Relaxed surfaces of TeMg7I12 (R-3)

Miller indices refer to the conventional cell with roughly a = 14.9 Å, c = 10.2 Å. A slab's termination, or an adsorbate's site, needn't be the most stable one. Unless it was free, the lattice is the bulk crystal's, which may come from another functional.

A (11-20) slab (24 I, 14 Mg and 2 Te atoms), relaxed in r2SCAN+rVV10:
40
Lattice="9.338 0 0 3.7299 9.5172 0 0 0 29.8444" pbc="T T F"
I 4.744 9.037 7.199
I 6.665 1.123 8.25
I 11.203 6.609 8.835
Mg 9.317 1.533 8.944
I 2.678 2.58 9.298
Mg 4.531 7.53 9.498
I 7.458 8.076 10.079
Mg 10.258 8.872 10.475
I 8.461 3.941 10.554
Mg 11.189 4.759 11.079
Te 0.018 0.005 11.337
I 4.683 5.474 11.497
Mg 2.855 0.815 11.622
I 5.601 1.389 12.285
I 10.371 6.939 12.818
Mg 8.466 2.288 12.96
I 1.948 2.94 13.368
Mg 3.784 7.507 13.437
I 6.452 8.376 14.064
I 7.466 4.323 14.668
I 8.406 0.436 15.176
I 3.812 5.9 15.78
Mg 6.479 6.768 16.408
I 4.586 1.819 16.476
Mg 7.406 2.471 16.884
I 9.231 7.337 17.026
I 10.271 3.37 17.559
Mg 3.679 3.943 18.223
I 5.581 8.802 18.347
Te 6.516 4.753 18.508
Mg 4.683 -0.001 18.765
I 7.41 0.817 19.291
Mg 9.344 5.404 19.369
I 2.806 6.2 19.766
Mg 5.733 6.746 20.346
I 3.856 2.179 20.546
Mg 6.554 3.225 20.9
I 8.399 7.667 21.009
I 9.207 3.635 21.594
I 5.52 5.239 22.646

A (11-20) slab (24 I, 14 Mg and 2 Te atoms), relaxed in r2SCAN+rVV10 with the first 14 atoms held:
40
Lattice="9.338 0 0 3.7299 9.5172 0 0 0 28.913" pbc="T T F"
I 5.612 1.396 11.796
I 10.346 6.927 12.446
Mg 8.466 2.215 12.458
I 1.917 2.906 12.945
Mg 3.764 7.63 12.978
I 6.45 8.387 13.586
I 7.474 4.326 14.224
I 8.398 0.433 14.689
I 3.814 5.889 15.327
Mg 6.5 6.645 15.935
I 4.617 1.853 15.968
Mg 7.406 2.543 16.455
I 9.256 7.349 16.467
I 10.26 3.362 17.117
I 5.59 5.723 6.926
I 6.908 1.08 7.627
I 11.131 6.612 8.436
Mg 9.148 1.968 8.815
I 2.536 2.625 8.801
Mg 4.643 7.015 8.987
I 7.463 8.254 9.506
Mg 10.254 8.871 9.968
I 8.331 4.145 10.289
Mg 11.171 4.82 10.702
Te 3.788 9.419 10.685
Mg 2.826 0.791 11.193
I 4.625 5.408 11.284
I 5.639 8.868 17.629
Mg 3.708 3.967 17.72
Te 6.476 4.857 18.228
Mg 8.431 9.456 18.211
I 7.541 0.614 18.624
Mg 9.347 5.404 18.945
I 2.801 6.022 19.407
Mg 5.62 7.261 19.926
I 3.998 2.134 20.112
Mg 6.724 2.791 20.098
I 8.47 7.663 20.477
I 8.964 3.678 21.286
I 4.674 8.552 21.987

A (10-11) slab (24 I, 14 Mg and 2 Te atoms), relaxed in r2SCAN+rVV10 with the first 19 atoms held:
40
Lattice="9.338 0 0 -2.8041 8.907 0 0 0 29.6787" pbc="T T F"
I 1.864 0.674 11.431
Mg 1.932 3.513 11.746
I 1.892 6.389 12.057
I 4.721 3.47 12.59
Mg 4.669 6.365 12.952
I 7.421 0.353 13.315
I -1.892 6.34 13.848
Mg 0.872 0.31 14.159
I 0.94 3.148 14.474
I 3.726 0.187 15.205
I 3.812 6.04 15.723
Mg 6.523 0.028 16.046
I 6.618 3.05 16.384
Mg 6.568 5.966 16.601
Te 0 0 16.975
Mg -0.034 2.941 17.349
I -0.084 5.857 17.566
Mg 0.011 8.879 17.904
I 2.722 2.867 18.227
I 6.773 4.076 7.153
I 0.409 1.045 7.305
I 0.342 6.899 8.009
Mg -0.039 3.655 8.247
Mg 2.773 0.864 8.727
Te 2.788 3.826 8.937
I 5.548 0.768 9.275
Mg 2.745 6.679 9.419
Mg 5.605 3.816 9.726
I 5.519 6.725 10.125
I -0.971 3.626 10.863
I 2.795 8.686 18.752
I 5.702 5.698 19.436
Mg 5.651 8.535 19.927
I 8.371 2.482 20.146
I -0.876 8.666 20.711
Mg 1.862 2.663 20.893
I 1.307 5.359 21.507
Mg 4.005 5.49 21.672
I 4.341 2.825 22.276
I 4.69 7.974 22.566

A (3-1-21) slab (36 I, 21 Mg and 3 Te atoms), relaxed in r2SCAN+rVV10 with the first 29 atoms held:
60
Lattice="9.338 0 0 0.9258 16.1397 0 0 0 28.9698" pbc="T T F"
Mg 4.669 3.513 11.412
I 3.814 10.071 11.6
Mg 1.932 0.439 11.788
I 0.922 7.002 12.005
I 7.446 3.938 12.201
I 4.721 0.822 12.541
Mg 6.5 10.457 12.49
Mg 3.719 7.283 12.813
I 2.789 13.961 12.93
I 9.256 10.831 13.289
Te 6.534 7.722 13.632
I 3.812 4.612 13.976
I 0.94 1.482 14.334
Mg 9.349 8.161 14.451
I 8.347 14.621 14.723
Mg 6.568 4.986 14.774
I 5.622 11.505 15.063
I 2.808 8.442 15.26
Mg 1.797 15.004 15.476
I 9.254 5.372 15.665
Mg 8.399 11.931 15.852
I 6.618 2.35 16.04
Mg 5.662 8.857 16.228
I 4.652 15.42 16.444
I 1.838 12.356 16.641
Mg 9.304 2.735 16.93
I 8.451 9.24 16.981
Mg 7.449 15.701 17.253
I 5.593 6.239 17.37
I 0.552 1.395 6.827
I 7.669 14.847 7.48
Mg 2.689 1.784 8.43
Mg 0.94 15.137 8.472
I 5.397 2.481 8.72
I 1.315 12.356 9.048
Te 3.802 15.361 9.307
I 7.508 9.137 9.939
Mg 6.584 15.803 9.893
I 4.637 6.187 10.262
Mg 3.629 12.751 10.504
I 1.832 3.184 10.679
I 8.398 0.112 10.887
I 6.433 12.969 11.016
Mg 7.344 6.72 11.178
I 2.728 3.06 17.702
Te 0.015 0.068 17.959
I 7.621 13.01 18.461
I 4.672 9.77 18.851
Mg 2.851 0.254 19.003
I 1.267 6.892 19.349
Mg 0.981 13.69 19.263
Mg 3.956 7.204 19.411
I 5.615 0.769 19.709
I 8.368 3.693 19.665
Mg 1.908 4.247 20.1
I 3.61 13.803 20.126
Mg 8.575 0.985 20.504
I 4.334 5.166 21.252
I 1.902 1.663 21.472
I 9.305 14.708 21.779

A (31-42) slab (48 I, 28 Mg and 4 Te atoms), relaxed in r2SCAN+rVV10 with the first 40 atoms held:
80
Lattice="9.338 0 0 1.8782 24.2708 0 0 0 23.349" pbc="T T F"
Mg 3.719 1.866 10.128
I 4.696 13.969 10.128
I 6.549 19.626 10.112
Te 6.534 0.94 10.198
I 0.922 2.719 10.198
Mg 7.406 3.773 10.209
I 4.617 4.617 10.163
I 2.72 8.434 10.18
Mg 9.372 9.404 10.187
I 6.616 10.286 10.168
Mg 7.473 13.075 10.198
I 8.33 15.864 10.229
Mg 5.574 16.746 10.209
I 2.888 17.716 10.217
I 10.329 21.534 10.234
Mg 7.541 22.377 10.187
I 4.686 23.431 10.199
Mg 0.011 0.013 10.269
I 8.398 6.524 10.284
I 10.25 12.182 10.269
I 7.474 3.759 13.065
Mg 8.466 6.51 13.14
Mg 6.523 10.27 13.08
I 7.421 13.02 13.115
I 5.524 16.838 13.132
Mg 2.838 17.808 13.14
I 9.42 18.689 13.12
I 7.5 22.372 13.08
Mg 6.5 0.878 13.162
I 3.814 1.849 13.169
I 1.917 5.666 13.186
I 5.612 7.563 13.151
Mg 2.815 8.417 13.221
Te 9.338 9.343 13.151
I 3.726 11.123 13.15
Mg 10.21 12.176 13.162
I 1.864 14.927 13.237
I 3.716 20.585 13.221
Mg 10.277 21.478 13.151
I 11.134 24.268 13.181
I 3.714 11.762 6.416
I 3.772 20.296 6.642
I 1.751 15.416 6.714
I 9.019 18.706 6.71
I 5.164 7.48 6.836
I 1.846 5.237 6.862
I 3.957 1.857 7.084
I 9.194 0.029 7.249
I 7.356 3.869 7.231
I 7.711 13.195 7.212
Te 5.6 16.687 7.216
I 9.5 9.261 7.28
Mg 4.946 13.887 7.326
Mg 6.408 19.614 7.346
I 7.381 22.379 7.296
Mg 6.673 1.053 7.421
Mg 4.563 4.774 7.354
Mg 2.489 7.842 7.441
Mg 8.4 16.013 7.412
Mg 2.99 17.777 7.353
Mg 4.045 2.441 15.908
Mg 9.199 9.23 15.928
Mg 9.35 18.541 15.937
Mg 1.971 5.509 15.995
Mg 2.004 14.939 16.003
Mg 5.422 16.776 15.996
Mg 3.466 20.666 16.023
I 6.372 1.022 16.069
I 8.516 6.414 16.118
I 6.678 10.253 16.1
I 1.031 12.175 16.053
Te 2.812 17.867 16.133
I 10.039 21.358 16.137
I 2.577 8.425 16.265
I 1.37 2.802 16.513
I 4.688 5.046 16.487
I 8.731 15.847 16.639
I 6.662 19.138 16.635
I 4.64 14.258 16.707
I 4.698 22.792 16.933

A (21-31) slab (36 I, 21 Mg and 3 Te atoms), relaxed in r2SCAN+rVV10 with the first 22 atoms held:
60
Lattice="9.338 0 0 -0.9258 16.1397 0 0 0 27.3925" pbc="T T F"
I 4.668 13.196 11.353
I 8.328 15.093 11.6
Mg 5.642 16.046 11.784
I 3.812 0.776 11.927
I 7.446 2.621 12.372
Mg 4.669 3.513 12.467
I 1.892 4.404 12.561
I 5.526 6.249 13.007
Mg 2.77 7.119 13.149
I 0.084 8.072 13.334
I 3.744 9.969 13.581
I 7.525 11.822 14.049
Mg 4.736 12.66 14.158
I 1.882 13.693 14.362
Mg 8.423 14.519 14.587
Te 5.608 15.443 14.687
Mg 3.719 0.227 14.787
I 0.922 1.053 15.012
Mg 7.406 2.087 15.216
I 4.617 2.925 15.325
I 8.398 4.777 15.793
I 2.72 6.675 16.04
I 5.099 7.279 6.978
I 0.263 9.345 7.328
Mg 2.953 8.738 7.705
I 7.628 13.009 7.765
I 3.703 11.376 7.946
Mg 0.876 12.269 8.288
I 1.712 14.914 8.324
I 0.878 2.468 8.568
Mg 8.369 15.601 8.82
I 6.658 0.342 8.942
I 4.638 4.098 9.555
I 8.418 6.04 9.668
Mg 1.803 4.683 9.821
Mg 5.529 6.791 9.885
Te 2.712 7.686 10.275
Mg -0.054 8.668 10.304
I 6.474 9.45 10.401
Mg 3.672 10.57 10.819
I 0.85 11.342 10.952
Mg -0.02 7.656 16.326
I 6.518 8.454 16.292
I 0.822 10.393 16.74
Mg 7.354 11.231 16.935
I 4.608 12.106 17.012
Mg 5.445 14.891 17.413
I 8.177 13.945 17.55
I 2.907 15.833 17.737
I 7.567 1.505 18.051
Mg 8.515 4.262 18.504
Mg 2.557 6.072 18.809
Mg 6.477 7.775 19.036
I 1.796 3.471 19.1
Te -0.041 7.145 19.187
I 5.923 4.991 19.295
Mg 0.608 9.912 19.52
I 7.163 10.522 19.789
I 3.835 8.218 19.917
I 1.877 11.732 20.868

A (10-10) slab (36 I, 21 Mg and 3 Te atoms), relaxed in r2SCAN+rVV10 with the first 38 atoms held:
60
Lattice="10.222 0 0 0 15.0587 0 0 0 30.9715" pbc="T T F"
I 3.348 1.104 11.507
Mg 5.07 9.815 11.859
I 10.219 9.783 11.863
I 6.755 3.532 12.172
I 3.467 12.165 12.541
I 10.219 5.775 12.728
Mg 5.07 5.763 12.759
Mg 1.663 14.539 13.146
I 6.812 14.559 13.172
I 3.41 8.029 13.453
Mg 8.559 8.049 13.478
I 0.003 1.754 13.896
Mg 5.152 1.767 13.866
I 6.755 10.423 14.084
I 3.467 3.998 14.452
I 0.003 12.805 14.761
Mg 5.152 12.773 14.766
I 6.874 6.426 15.117
Te 3.407 0 15.486
Mg 8.518 0 15.486
I 10.162 8.633 15.854
Mg 1.663 2.286 16.206
I 6.812 2.254 16.21
I 3.348 11.061 16.519
I 0.06 4.636 16.888
Mg 1.663 13.292 17.106
I 6.812 13.304 17.075
I 3.405 7.03 17.519
Mg 8.478 7.01 17.493
I 0.003 0.499 17.8
Mg 5.152 0.52 17.826
Mg 1.744 9.296 18.213
I 6.817 9.284 18.243
I 3.348 2.894 18.431
I 0.06 11.527 18.799
Mg 1.744 5.243 19.113
I 6.817 5.276 19.108
I 3.467 13.955 19.464
I 6.776 8.576 7.192
I 6.94 4.587 8.304
Mg 5.368 6.908 8.913
I 10.175 7.092 8.865
I 3.457 9.187 9.495
Mg 8.238 9.213 9.543
I 6.841 11.482 10.162
I 3.421 5.288 10.336
Mg 8.423 5.409 10.487
Mg 1.731 7.561 11.121
Te 6.777 7.528 11.306
Te 0.037 7.531 19.666
Mg 5.084 7.497 19.85
Mg 8.613 9.649 20.484
I 3.393 9.77 20.635
I 10.196 3.577 20.81
Mg 8.799 5.846 21.428
I 3.357 5.872 21.477
I 6.861 7.967 22.106
Mg 1.446 8.151 22.058
I 10.097 10.472 22.668
I 0.039 6.482 23.779
